Relaxed surfaces of Cu2BeSiS4 (I-4)

Miller indices refer to the conventional cell with roughly a = 5.1 Å, c = 9.9 Å. A slab's termination, or an adsorbate's site, needn't be the most stable one. Unless it was free, the lattice is the bulk crystal's, which may come from another functional.

A (102) slab (6 Be, 12 Cu, 24 S and 6 Si atoms), relaxed in r2SCAN+rVV10 with the first 16 atoms held:
48
Lattice="5.1498 0 0 0 14.2805 0 0 0 23.239" pbc="T T F"
S 3.874 12.459 10.637
S 3.993 1.619 10.708
Si 0 3.426 10.714
Cu 0 6.996 10.714
S 3.732 8.776 10.691
Cu 0 10.566 10.714
Be 0 14.136 10.714
S 3.851 5.13 10.818
S 1.299 3.462 12.421
Cu 2.575 1.569 12.497
Be 2.575 5.139 12.497
S 1.418 6.902 12.491
Si 2.575 8.709 12.497
Cu 2.575 12.279 12.497
S 1.157 14.059 12.475
S 1.276 10.414 12.602
S 3.867 1.923 6.75
S 4.048 5.224 6.912
S 3.639 12.454 7.037
S 3.777 8.716 7.257
Cu 4.758 0.075 7.556
Be 4.812 3.386 7.568
Cu 4.778 10.667 7.675
Si 4.662 6.943 7.917
Cu 2.809 1.679 8.72
Cu 2.745 5.303 8.807
S 1.209 3.475 8.945
S 1.362 7.113 8.895
Be 2.551 8.945 8.944
S 1.423 10.64 8.942
Si 2.62 12.468 8.856
S 1.309 14.173 9.019
S 3.885 8.688 14.208
S 3.932 1.518 14.333
S 3.656 5.075 14.276
S 3.989 12.194 14.291
Si 5.149 13.968 14.292
Cu 0.164 3.431 14.436
Cu 0.181 6.813 14.425
Be 0.1 10.426 14.447
Be 2.277 1.49 15.48
Si 1.908 5.03 15.494
Cu 2.142 8.57 15.629
Cu 2.197 12.084 15.584
S 1.251 14.117 15.997
S 1.006 10.357 16.214
S 1.417 3.158 16.337
S 1.222 6.7 16.466

A (001) slab (6 Be, 12 Cu, 24 S and 6 Si atoms), relaxed in r2SCAN+rVV10 with the first 20 atoms held:
48
Lattice="5.1498 0 0 0 10.2995 0 0 0 28.978" pbc="T T F"
Be 2.575 0 12.016
Cu 0 2.575 12.016
Be 2.575 5.15 12.016
Cu 0 7.725 12.016
S 1.418 1.276 13.233
S 3.732 3.874 13.233
S 1.418 6.425 13.233
S 3.732 9.024 13.233
Cu 0 0 14.489
Si 2.575 2.575 14.489
Cu 0 5.15 14.489
Si 2.575 7.725 14.489
S 3.874 1.418 15.745
S 1.276 3.732 15.745
S 3.874 6.568 15.745
S 1.276 8.881 15.745
Cu 2.575 0 16.962
Be 0 2.575 16.962
Cu 2.575 5.15 16.962
Be 0 7.725 16.962
Be 0.625 7.926 8.122
Cu 2.214 9.839 8.059
S 1.048 1.344 8.196
S 3.998 3.853 8.182
S 1.301 6.149 8.159
S 4.145 8.969 8.32
Cu 2.537 2.634 9.421
Si 5.062 5.015 9.46
Cu 2.473 7.645 9.464
Si 0.036 0.147 9.587
S 3.801 1.203 10.8
S 1.28 3.989 10.803
S 3.864 6.323 10.773
S 1.282 9.144 10.821
S 1.15 1.307 18.141
S 3.919 3.799 18.13
S 4.045 9.03 18.186
S 1.18 6.356 18.293
Cu 2.398 8.09 19.399
Cu 2.58 2.463 19.467
Si 5.05 4.944 19.482
Si 5.126 0.175 19.59
Be 2.206 5.595 20.003
Cu 4.685 8.037 20.613
S 1.29 3.981 20.691
S 3.889 1.244 20.801
S 3.883 6.074 20.894
S 1.259 9.329 20.852
